Relaxed surfaces of TiRuO4 (Cmmm)

Miller indices refer to the conventional cell with roughly a = 6.6 Å, b = 6.7 Å, c = 3.0 Å. A slab's termination, or an adsorbate's site, needn't be the most stable one. Unless it was free, the lattice is the bulk crystal's, which may come from another functional.

A (010) slab with N added as an adsorbate (1 N, 24 O, 6 Ru and 6 Ti atoms, net moment 0.7 μB), relaxed in RPBE with the first 22 atoms held:
37
Lattice="6.1225 0 0 0 6.5576 0 0 0 23.8482" pbc="T T F"
O 0 0 6.128
O 3.061 0 6.128
O 1.531 2.056 7.223
O 4.592 2.056 7.223
O 1.531 4.502 7.223
O 4.592 4.502 7.223
Ru 1.531 0 7.265
Ru 4.592 0 7.265
Ti 0 3.279 7.535
Ti 3.061 3.279 7.535
O 0 0 8.609
O 3.061 0 8.609
O 0 3.279 9.357
O 3.061 3.279 9.357
Ti 0 0 10.674
Ti 3.061 0 10.674
O 1.531 1.266 10.674
O 4.592 1.266 10.674
Ru 1.531 3.279 10.674
Ru 4.592 3.279 10.674
O 1.531 5.291 10.674
O 4.592 5.291 10.674
O 3.065 3.282 11.95
O 6.119 3.282 11.95
O 3.106 6.537 12.663
O 6.079 6.536 12.663
O 1.531 1.948 13.746
O 1.531 4.613 13.805
Ru 1.531 0.086 13.942
Ti 3.085 3.232 13.888
Ti 6.1 3.232 13.889
O 4.592 2.015 14.119
O 4.592 4.474 14.113
Ru 4.593 6.512 14.08
N 1.531 3.891 15.055
O 0.018 6.546 15.147
O 3.044 6.543 15.147

A (010) slab with N added as an adsorbate (1 N, 24 O, 6 Ru and 6 Ti atoms), relaxed in RPBE with the first 22 atoms held:
37
Lattice="6.1225 0 0 0 6.5576 0 0 0 23.8482" pbc="T T F"
O 0 0 6.128
O 3.061 0 6.128
O 1.531 2.056 7.223
O 4.592 2.056 7.223
O 1.531 4.502 7.223
O 4.592 4.502 7.223
Ru 1.531 0 7.265
Ru 4.592 0 7.265
Ti 0 3.279 7.535
Ti 3.061 3.279 7.535
O 0 0 8.609
O 3.061 0 8.609
O 0 3.279 9.357
O 3.061 3.279 9.357
Ti 0 0 10.674
Ti 3.061 0 10.674
O 1.531 1.266 10.674
O 4.592 1.266 10.674
Ru 1.531 3.279 10.674
Ru 4.592 3.279 10.674
O 1.531 5.291 10.674
O 4.592 5.291 10.674
O 0.008 3.279 11.975
O 3.07 3.279 11.996
O 2.971 0.001 12.586
O 0.063 0 12.809
Ti 0.059 3.28 13.806
Ti 3.12 3.278 13.82
Ru 1.6 0 14.084
O 1.583 2.063 14.145
O 1.583 4.495 14.145
Ru 4.789 0 14.229
O 4.686 2.068 14.151
O 4.686 4.49 14.15
O 3.134 0 15.074
O 0.652 0 16.011
N 5.542 0 15.972

A (010) slab (24 O, 6 Ru and 6 Ti atoms), relaxed in RPBE with the first 22 atoms held:
36
Lattice="6.1225 0 0 0 6.5576 0 0 0 23.8482" pbc="T T F"
O 0 0 6.128
O 3.061 0 6.128
O 1.531 2.056 7.223
O 4.592 2.056 7.223
O 1.531 4.502 7.223
O 4.592 4.502 7.223
Ru 1.531 0 7.265
Ru 4.592 0 7.265
Ti 0 3.279 7.535
Ti 3.061 3.279 7.535
O 0 0 8.609
O 3.061 0 8.609
O 0 3.279 9.357
O 3.061 3.279 9.357
Ti 0 0 10.674
Ti 3.061 0 10.674
O 1.531 1.266 10.674
O 4.592 1.266 10.674
Ru 1.531 3.279 10.674
Ru 4.592 3.279 10.674
O 1.531 5.291 10.674
O 4.592 5.291 10.674
O 0 3.279 11.989
O 3.061 3.279 11.989
O 0 6.555 12.738
O 3.062 6.555 12.738
Ti 0 3.278 13.812
Ti 3.061 3.278 13.812
O 1.531 2.053 14.123
O 4.592 2.053 14.124
O 1.531 4.499 14.125
O 4.592 4.499 14.125
Ru 1.531 6.557 14.082
Ru 4.592 6.557 14.082
O 0 6.554 15.218
O 3.061 6.554 15.217

A (010) slab with O added as an adsorbate (25 O, 6 Ru and 6 Ti atoms), relaxed in RPBE with the first 22 atoms held:
37
Lattice="6.1225 0 0 0 6.5576 0 0 0 23.8482" pbc="T T F"
O 0 0 6.128
O 3.061 0 6.128
O 1.531 2.056 7.223
O 4.592 2.056 7.223
O 1.531 4.502 7.223
O 4.592 4.502 7.223
Ru 1.531 0 7.265
Ru 4.592 0 7.265
Ti 0 3.279 7.535
Ti 3.061 3.279 7.535
O 0 0 8.609
O 3.061 0 8.609
O 0 3.279 9.357
O 3.061 3.279 9.357
Ti 0 0 10.674
Ti 3.061 0 10.674
O 1.531 1.266 10.674
O 4.592 1.266 10.674
Ru 1.531 3.279 10.674
Ru 4.592 3.279 10.674
O 1.531 5.291 10.674
O 4.592 5.291 10.674
O 0 3.279 11.787
O 3.061 3.279 11.953
O 0.001 0 12.711
O 3.062 0 12.715
Ti 3.061 3.279 13.819
Ru 1.566 0 14.091
Ru 4.559 0 14.09
O 1.602 2.017 14.096
O 4.524 2.017 14.097
O 1.602 4.541 14.096
O 4.524 4.541 14.097
Ti -0.001 3.279 14.584
O 0.001 0 15.133
O 3.062 0 15.277
O 0.002 3.279 16.207

A (010) slab with O added as an adsorbate (25 O, 6 Ru and 6 Ti atoms, net moment 0.1 μB), relaxed in RPBE with the first 22 atoms held:
37
Lattice="6.1225 0 0 0 6.5576 0 0 0 23.8482" pbc="T T F"
O 0 0 6.128
O 3.061 0 6.128
O 1.531 2.056 7.223
O 4.592 2.056 7.223
O 1.531 4.502 7.223
O 4.592 4.502 7.223
Ru 1.531 0 7.265
Ru 4.592 0 7.265
Ti 0 3.279 7.535
Ti 3.061 3.279 7.535
O 0 0 8.609
O 3.061 0 8.609
O 0 3.279 9.357
O 3.061 3.279 9.357
Ti 0 0 10.674
Ti 3.061 0 10.674
O 1.531 1.266 10.674
O 4.592 1.266 10.674
Ru 1.531 3.279 10.674
Ru 4.592 3.279 10.674
O 1.531 5.291 10.674
O 4.592 5.291 10.674
O 0 3.279 11.979
O 3.061 3.279 11.993
O 0 0 12.717
O 3.059 6.556 12.74
Ti 0 3.279 13.807
Ti 3.063 3.278 13.819
Ru 1.525 0 14.071
Ru 4.604 0 14.07
O 1.522 2.055 14.124
O 4.605 2.056 14.123
O 1.521 4.502 14.126
O 4.607 4.5 14.124
O 3.067 6.557 15.137
O 0.004 0.009 15.388
O 0.006 0.052 16.691

A (010) slab with CO added as an adsorbate (1 C, 25 O, 6 Ru and 6 Ti atoms), relaxed in RPBE with the first 22 atoms held:
38
Lattice="6.1225 0 0 0 6.5576 0 0 0 23.8482" pbc="T T F"
O 0 0 6.128
O 3.061 0 6.128
O 1.531 2.056 7.223
O 4.592 2.056 7.223
O 1.531 4.502 7.223
O 4.592 4.502 7.223
Ru 1.531 0 7.265
Ru 4.592 0 7.265
Ti 0 3.279 7.535
Ti 3.061 3.279 7.535
O 0 0 8.609
O 3.061 0 8.609
O 0 3.279 9.357
O 3.061 3.279 9.357
Ti 0 0 10.674
Ti 3.061 0 10.674
O 1.531 1.266 10.674
O 4.592 1.266 10.674
Ru 1.531 3.279 10.674
Ru 4.592 3.279 10.674
O 1.531 5.291 10.674
O 4.592 5.291 10.674
O 0 3.279 11.966
O 3.061 3.279 12.002
O 0 6.555 12.724
O 3.061 6.555 12.733
Ti 0 3.278 13.782
Ti 3.061 3.277 13.865
O 1.515 2.046 14.093
O 4.608 2.046 14.093
O 1.515 4.507 14.096
O 4.608 4.507 14.097
Ru 1.525 6.556 14.066
Ru 4.598 6.556 14.066
O 3.062 0 15.205
O 0 6.557 15.225
C 3.064 3.263 16.421
O 3.067 3.253 17.557

A (010) slab with Cl added as an adsorbate (1 Cl, 24 O, 6 Ru and 6 Ti atoms), relaxed in RPBE with the first 22 atoms held:
37
Lattice="6.1225 0 0 0 6.5576 0 0 0 23.8482" pbc="T T F"
O 0 0 6.128
O 3.061 0 6.128
O 1.531 2.056 7.223
O 4.592 2.056 7.223
O 1.531 4.502 7.223
O 4.592 4.502 7.223
Ru 1.531 0 7.265
Ru 4.592 0 7.265
Ti 0 3.279 7.535
Ti 3.061 3.279 7.535
O 0 0 8.609
O 3.061 0 8.609
O 0 3.279 9.357
O 3.061 3.279 9.357
Ti 0 0 10.674
Ti 3.061 0 10.674
O 1.531 1.266 10.674
O 4.592 1.266 10.674
Ru 1.531 3.279 10.674
Ru 4.592 3.279 10.674
O 1.531 5.291 10.674
O 4.592 5.291 10.674
O 0 3.276 11.95
O 3.061 3.279 11.882
O 0 6.552 12.7
O 3.061 6.555 12.705
Ti 0.001 3.268 13.767
O 1.514 2.037 14.039
O 4.609 2.038 14.04
O 1.517 4.511 14.043
O 4.605 4.511 14.044
Ru 1.521 6.555 14.046
Ru 4.602 6.555 14.047
Ti 3.062 3.284 14.275
O 3.061 6.555 15.147
O 0 6.55 15.199
Cl 3.061 3.268 16.519
